Relaxed structures from a DFT study of Mo on W's site at the top of the slip by 1/2[11-1] on (112) in W (Im-3m)

They can include metastable forms and reference structures, such as a clean host or a free molecule. Learned potentials proposed many of the starting structures, and made any amorphous part.

A guest at one site (MoW101), relaxed in r2SCAN with the slip held:
102
Lattice="0 -8.9631 0 8.2331 4.4815 0 0.6495 -2.2408 22.1807" pbc="T T T"
W 0.915 -6.722 0.548
W 3.659 -6.722 0.548
W 0.915 -2.241 0.548
W 3.659 -2.241 0.548
W 6.403 -2.241 0.548
W 6.403 2.241 0.548
W 1.83 -4.482 1.841
W 4.574 -4.482 1.841
W 7.318 -4.482 1.841
W 1.83 0 1.841
W 4.574 0 1.841
W 7.319 0 1.841
W 2.744 -6.722 3.136
W 2.744 -2.241 3.136
W 5.489 -2.24 3.135
W 8.233 -2.241 3.135
W 5.489 2.241 3.135
W 8.233 2.241 3.135
W 0.915 -8.963 4.43
W 0.915 -4.481 4.43
W 3.659 -4.481 4.428
W 6.403 -4.482 4.428
W 3.659 0 4.429
W 6.404 0 4.429
W 1.83 -6.723 5.725
W 4.573 -6.723 5.723
W 1.83 -2.24 5.725
W 4.574 -2.24 5.723
W 7.319 -2.241 5.724
W 7.319 2.241 5.724
W 2.745 -4.482 7.004
W 5.489 -4.482 7.001
W 8.233 -4.482 7.003
W 2.743 0 7.006
W 5.488 0 7.002
W 8.234 0 7.004
W 0.914 -6.722 8.304
W 3.659 -6.722 8.301
W 0.915 -2.241 8.304
W 3.66 -2.241 8.301
W 6.403 -2.24 8.301
W 6.403 2.24 8.301
Mo 1.828 -8.962 9.59
W 1.834 -4.482 9.59
W 4.58 -4.482 9.591
W 7.312 -4.482 9.587
W 4.575 0 9.587
W 7.315 0 9.591
W 1.565 -6.726 11.099
W 4.304 -6.723 11.097
W 1.566 -2.237 11.098
W 4.304 -2.241 11.097
W 7.056 -2.243 11.098
W 7.057 2.243 11.097
W 2.48 -8.963 12.393
W 2.478 -4.481 12.384
W 5.223 -4.482 12.385
W 7.97 -4.482 12.384
W 5.223 0 12.384
W 7.967 0 12.385
W 0.65 -6.722 13.685
W 3.394 -6.723 13.686
W 6.138 -6.722 13.684
W 0.65 -2.241 13.685
W 3.394 -2.24 13.686
W 6.138 -2.241 13.684
W 1.564 -8.963 14.965
W 1.565 -4.482 14.964
W 4.309 -4.482 14.964
W 7.053 -4.481 14.965
W 4.31 0 14.965
W 7.053 0 14.964
W 2.479 -6.722 16.26
W 5.224 -6.722 16.259
W 2.479 -2.241 16.259
W 5.224 -2.241 16.26
W 7.968 -2.241 16.259
W 7.968 2.241 16.259
W 0.649 -8.963 17.554
W 3.394 -8.963 17.553
W 0.649 -4.482 17.553
W 3.394 -4.482 17.553
W 6.138 -4.482 17.553
W 6.139 0 17.553
W 1.564 -6.722 18.847
W 4.309 -6.722 18.847
W 7.053 -6.722 18.847
W 1.564 -2.241 18.847
W 4.309 -2.241 18.847
W 7.053 -2.241 18.847
W 2.479 -8.963 20.141
W 2.479 -4.481 20.141
W 5.223 -4.481 20.141
W 7.968 -4.482 20.141
W 5.223 0 20.141
W 7.968 0 20.141
W 0.649 -6.722 21.435
W 3.394 -6.722 21.435
W 6.138 -6.722 21.435
W 0.649 -2.241 21.435
W 3.394 -2.241 21.435
W 6.138 -2.241 21.435

A guest at one site (MoW101), relaxed in r2SCAN with the slip held:
102
Lattice="0 -8.9631 0 8.2331 4.4815 0 0.6495 -2.2408 22.1807" pbc="T T T"
W 0.915 -6.722 0.547
W 3.659 -6.722 0.548
W 0.915 -2.241 0.548
W 3.659 -2.241 0.548
W 6.404 -2.241 0.548
W 6.404 2.241 0.548
W 1.829 -4.481 1.842
W 4.574 -4.482 1.841
W 7.318 -4.482 1.841
W 1.829 0 1.842
W 4.574 0 1.841
W 7.318 0 1.841
W 2.744 -6.722 3.136
W 2.745 -2.241 3.136
W 5.488 -2.241 3.135
W 8.233 -2.241 3.136
W 5.489 2.241 3.135
W 8.233 2.241 3.136
W 0.915 -8.963 4.43
W 0.915 -4.482 4.43
W 3.659 -4.482 4.429
W 6.404 -4.482 4.429
W 3.659 0 4.429
W 6.404 0 4.429
W 1.828 -6.722 5.727
W 4.574 -6.722 5.724
W 1.83 -2.241 5.724
W 4.575 -2.241 5.723
W 7.318 -2.241 5.721
W 7.319 2.241 5.724
W 2.745 -4.481 7.002
W 5.489 -4.481 7.002
W 8.233 -4.481 7.005
W 2.745 -0.001 7.002
W 5.489 -0.001 7.003
W 8.233 0 7.005
Mo 0.916 -6.722 8.296
W 3.659 -6.722 8.301
W 0.914 -2.241 8.302
W 3.66 -2.241 8.302
W 6.407 -2.241 8.303
W 6.399 2.241 8.303
W 1.833 -8.961 9.589
W 1.833 -4.483 9.589
W 4.573 -4.481 9.59
W 7.316 -4.482 9.589
W 4.573 0 9.59
W 7.316 0 9.589
W 1.563 -6.722 11.097
W 4.308 -6.722 11.096
W 1.564 -2.241 11.096
W 4.31 -2.241 11.099
W 7.052 -2.241 11.101
W 7.056 2.241 11.098
W 2.479 -8.963 12.384
W 2.479 -4.482 12.384
W 5.223 -4.482 12.387
W 7.968 -4.482 12.386
W 5.223 0 12.386
W 7.968 0 12.386
W 0.65 -6.722 13.685
W 3.394 -6.722 13.686
W 6.138 -6.722 13.685
W 0.65 -2.241 13.685
W 3.394 -2.241 13.685
W 6.138 -2.241 13.686
W 1.564 -8.963 14.964
W 1.564 -4.482 14.965
W 4.308 -4.482 14.965
W 7.053 -4.482 14.965
W 4.309 0 14.965
W 7.053 0 14.965
W 2.479 -6.722 16.259
W 5.223 -6.722 16.26
W 2.479 -2.241 16.259
W 5.223 -2.241 16.26
W 7.968 -2.241 16.26
W 7.968 2.241 16.26
W 0.65 -8.963 17.553
W 3.394 -8.963 17.553
W 0.65 -4.482 17.553
W 3.394 -4.482 17.553
W 6.138 -4.482 17.553
W 6.138 0 17.553
W 1.564 -6.722 18.847
W 4.308 -6.722 18.847
W 7.053 -6.722 18.847
W 1.564 -2.241 18.847
W 4.309 -2.241 18.847
W 7.053 -2.241 18.847
W 2.479 -8.963 20.141
W 2.479 -4.482 20.141
W 5.224 -4.482 20.141
W 7.968 -4.482 20.141
W 5.224 0 20.141
W 7.968 0 20.141
W 0.65 -6.722 21.435
W 3.394 -6.722 21.435
W 6.138 -6.722 21.435
W 0.65 -2.241 21.435
W 3.394 -2.241 21.435
W 6.138 -2.241 21.435

A guest at one site (MoW101), relaxed in r2SCAN with the slip held:
102
Lattice="0 -8.9631 0 8.2331 4.4815 0 0.6495 -2.2408 22.1807" pbc="T T T"
W 0.915 -6.722 0.548
W 3.659 -6.722 0.548
W 0.915 -2.241 0.548
W 3.659 -2.241 0.548
W 6.404 -2.24 0.548
W 6.404 2.24 0.548
W 1.83 -4.482 1.842
W 4.574 -4.482 1.841
W 7.318 -4.482 1.841
W 1.83 0 1.842
W 4.574 0 1.843
W 7.319 0 1.842
W 2.744 -6.723 3.136
W 2.744 -2.24 3.136
W 5.489 -2.241 3.135
W 8.233 -2.241 3.136
W 5.489 2.241 3.135
W 8.233 2.241 3.136
W 0.915 -8.963 4.428
W 0.915 -4.481 4.43
W 3.659 -4.482 4.429
W 6.404 -4.482 4.429
W 3.659 0 4.431
W 6.403 0 4.43
W 1.83 -6.724 5.726
W 4.574 -6.722 5.722
W 1.83 -2.239 5.726
W 4.574 -2.241 5.723
W 7.318 -2.242 5.723
W 7.318 2.242 5.723
W 2.744 -4.482 7.002
W 5.489 -4.482 7.003
W 8.236 -4.482 7.004
Mo 2.745 0 7.002
W 5.487 0 7.002
W 8.232 0 7.003
W 0.915 -6.721 8.302
W 3.659 -6.725 8.301
W 0.915 -2.241 8.302
W 3.659 -2.238 8.301
W 6.403 -2.24 8.302
W 6.403 2.24 8.301
W 1.833 -8.963 9.586
W 1.83 -4.481 9.589
W 4.569 -4.481 9.588
W 7.318 -4.482 9.59
W 4.577 0 9.591
W 7.317 0 9.589
W 1.563 -6.725 11.097
W 4.309 -6.722 11.098
W 1.563 -2.238 11.097
W 4.309 -2.242 11.098
W 7.053 -2.24 11.098
W 7.053 2.24 11.098
W 2.479 -8.963 12.385
W 2.479 -4.481 12.385
W 5.224 -4.482 12.386
W 7.968 -4.481 12.387
W 5.223 0 12.387
W 7.968 0 12.385
W 0.65 -6.722 13.685
W 3.394 -6.722 13.685
W 6.138 -6.722 13.686
W 0.65 -2.241 13.685
W 3.394 -2.241 13.685
W 6.138 -2.241 13.686
W 1.564 -8.963 14.965
W 1.564 -4.482 14.964
W 4.309 -4.482 14.965
W 7.053 -4.482 14.965
W 4.309 0 14.965
W 7.053 0 14.965
W 2.479 -6.722 16.26
W 5.223 -6.722 16.26
W 2.479 -2.241 16.26
W 5.223 -2.241 16.259
W 7.968 -2.241 16.26
W 7.968 2.241 16.26
W 0.65 -8.963 17.553
W 3.394 -8.963 17.553
W 0.65 -4.482 17.553
W 3.394 -4.481 17.553
W 6.138 -4.482 17.553
W 6.138 0 17.553
W 1.564 -6.722 18.847
W 4.309 -6.722 18.847
W 7.053 -6.722 18.847
W 1.564 -2.241 18.847
W 4.309 -2.241 18.848
W 7.053 -2.241 18.847
W 2.479 -8.963 20.141
W 2.479 -4.482 20.141
W 5.223 -4.482 20.141
W 7.968 -4.481 20.141
W 5.224 0 20.141
W 7.968 0 20.141
W 0.65 -6.722 21.435
W 3.394 -6.722 21.435
W 6.138 -6.722 21.435
W 0.649 -2.241 21.435
W 3.394 -2.241 21.435
W 6.138 -2.241 21.435

A guest at one site (MoW101), relaxed in r2SCAN with the slip held:
102
Lattice="0 -8.9631 0 8.2331 4.4815 0 0.6495 -2.2408 22.1807" pbc="T T T"
Mo 0.915 -6.722 0.547
W 3.657 -6.722 0.548
W 0.915 -2.241 0.547
W 3.66 -2.241 0.547
W 6.406 -2.241 0.547
W 6.402 2.241 0.548
W 1.83 -4.483 1.84
W 4.574 -4.482 1.841
W 7.319 -4.482 1.841
W 1.83 0.001 1.84
W 4.574 0.001 1.841
W 7.318 0.001 1.841
W 2.744 -6.722 3.136
W 2.744 -2.241 3.134
W 5.489 -2.241 3.134
W 8.234 -2.241 3.133
W 5.488 2.241 3.135
W 8.233 2.241 3.135
W 0.915 -8.963 4.428
W 0.915 -4.482 4.428
W 3.659 -4.481 4.428
W 6.404 -4.481 4.429
W 3.659 0 4.428
W 6.403 0 4.429
W 1.83 -6.722 5.723
W 4.574 -6.722 5.723
W 1.829 -2.241 5.723
W 4.574 -2.241 5.723
W 7.319 -2.241 5.722
W 7.318 2.241 5.723
W 2.744 -4.481 7.002
W 5.489 -4.481 7.003
W 8.233 -4.482 7.002
W 2.744 0 7.002
W 5.489 0 7.003
W 8.233 0 7.002
W 0.915 -6.722 8.302
W 3.659 -6.722 8.302
W 0.915 -2.241 8.302
W 3.659 -2.241 8.302
W 6.404 -2.241 8.301
W 6.404 2.241 8.302
W 1.83 -8.963 9.59
W 1.83 -4.482 9.59
W 4.574 -4.481 9.59
W 7.318 -4.482 9.59
W 4.574 0 9.59
W 7.318 0 9.59
W 1.564 -6.722 11.098
W 4.309 -6.722 11.098
W 1.564 -2.241 11.098
W 4.309 -2.241 11.098
W 7.053 -2.241 11.098
W 7.053 2.241 11.098
W 2.479 -8.963 12.387
W 2.479 -4.482 12.386
W 5.224 -4.482 12.386
W 7.968 -4.482 12.386
W 5.223 0 12.387
W 7.968 0 12.386
W 0.649 -6.722 13.686
W 3.394 -6.722 13.686
W 6.138 -6.722 13.686
W 0.65 -2.241 13.686
W 3.394 -2.241 13.686
W 6.138 -2.241 13.686
W 1.564 -8.963 14.965
W 1.564 -4.482 14.966
W 4.309 -4.482 14.965
W 7.053 -4.482 14.965
W 4.309 0 14.966
W 7.053 0 14.965
W 2.479 -6.722 16.26
W 5.224 -6.723 16.26
W 2.479 -2.241 16.26
W 5.224 -2.24 16.26
W 7.968 -2.241 16.26
W 7.968 2.241 16.26
W 0.65 -8.963 17.554
W 3.393 -8.963 17.555
W 0.65 -4.482 17.554
W 3.394 -4.482 17.554
W 6.138 -4.482 17.553
W 6.138 0 17.554
W 1.564 -6.723 18.848
W 4.309 -6.722 18.847
W 7.053 -6.722 18.848
W 1.564 -2.24 18.848
W 4.309 -2.241 18.847
W 7.053 -2.241 18.848
W 2.478 -8.963 20.143
W 2.479 -4.482 20.141
W 5.224 -4.482 20.141
W 7.968 -4.482 20.14
W 5.223 0 20.142
W 7.968 0 20.142
W 0.65 -6.724 21.436
W 3.394 -6.722 21.434
W 6.138 -6.722 21.435
W 0.65 -2.239 21.436
W 3.394 -2.241 21.434
W 6.138 -2.241 21.435

A guest at one site (MoW101), relaxed in r2SCAN with the slip held:
102
Lattice="0 -8.9631 0 8.2331 4.4815 0 0.6495 -2.2408 22.1807" pbc="T T T"
W 0.915 -6.721 0.546
W 3.659 -6.722 0.547
W 0.915 -2.242 0.546
W 3.659 -2.241 0.547
W 6.404 -2.241 0.548
W 6.404 2.241 0.548
W 1.83 -4.482 1.841
W 4.573 -4.482 1.841
W 7.318 -4.481 1.841
W 1.829 0 1.84
W 4.575 0 1.84
W 7.319 0 1.839
W 2.744 -6.722 3.135
W 2.744 -2.241 3.135
W 5.489 -2.241 3.135
W 8.233 -2.24 3.134
W 5.489 2.241 3.135
W 8.233 2.24 3.134
W 0.915 -8.963 4.428
W 0.915 -4.482 4.428
W 3.659 -4.482 4.429
W 6.403 -4.482 4.428
W 3.659 0 4.428
W 6.404 0 4.427
W 1.83 -6.722 5.723
W 4.574 -6.723 5.723
W 1.83 -2.241 5.723
W 4.574 -2.24 5.723
W 7.318 -2.241 5.723
W 7.318 2.241 5.723
W 2.744 -4.482 7.002
W 5.489 -4.482 7.002
W 8.233 -4.482 7.002
W 2.744 0 7.002
W 5.489 0 7.002
W 8.233 0 7.002
W 0.915 -6.722 8.302
W 3.659 -6.722 8.302
W 0.915 -2.241 8.302
W 3.659 -2.241 8.302
W 6.404 -2.241 8.302
W 6.404 2.241 8.302
W 1.83 -8.963 9.59
W 1.83 -4.482 9.59
W 4.574 -4.482 9.59
W 7.318 -4.482 9.59
W 4.574 0 9.59
W 7.318 0 9.59
W 1.564 -6.722 11.098
W 4.309 -6.722 11.098
W 1.564 -2.241 11.098
W 4.309 -2.241 11.098
W 7.053 -2.241 11.098
W 7.053 2.241 11.098
W 2.479 -8.963 12.387
W 2.479 -4.481 12.387
W 5.223 -4.482 12.387
W 7.968 -4.482 12.387
W 5.223 0 12.387
W 7.968 0 12.386
W 0.65 -6.722 13.686
W 3.394 -6.722 13.686
W 6.138 -6.722 13.686
W 0.65 -2.241 13.686
W 3.394 -2.241 13.686
W 6.138 -2.241 13.686
W 1.564 -8.963 14.966
W 1.564 -4.482 14.966
W 4.309 -4.482 14.965
W 7.053 -4.482 14.966
W 4.309 0 14.965
W 7.053 0 14.965
W 2.479 -6.722 16.261
W 5.223 -6.722 16.26
W 2.479 -2.241 16.26
W 5.223 -2.241 16.259
W 7.968 -2.241 16.26
W 7.968 2.241 16.26
W 0.649 -8.963 17.554
W 3.394 -8.963 17.553
W 0.649 -4.482 17.554
W 3.394 -4.482 17.553
W 6.138 -4.482 17.554
W 6.138 0 17.554
W 1.564 -6.722 18.849
W 4.308 -6.722 18.848
W 7.054 -6.722 18.849
W 1.564 -2.241 18.848
W 4.309 -2.241 18.847
W 7.053 -2.241 18.847
W 2.479 -8.964 20.141
W 2.479 -4.481 20.141
W 5.224 -4.481 20.141
W 7.968 -4.48 20.142
W 5.224 0 20.141
W 7.968 -0.001 20.142
Mo 0.649 -6.722 21.434
W 3.392 -6.722 21.435
W 6.137 -6.722 21.435
W 0.649 -2.241 21.434
W 3.395 -2.241 21.434
W 6.14 -2.241 21.434
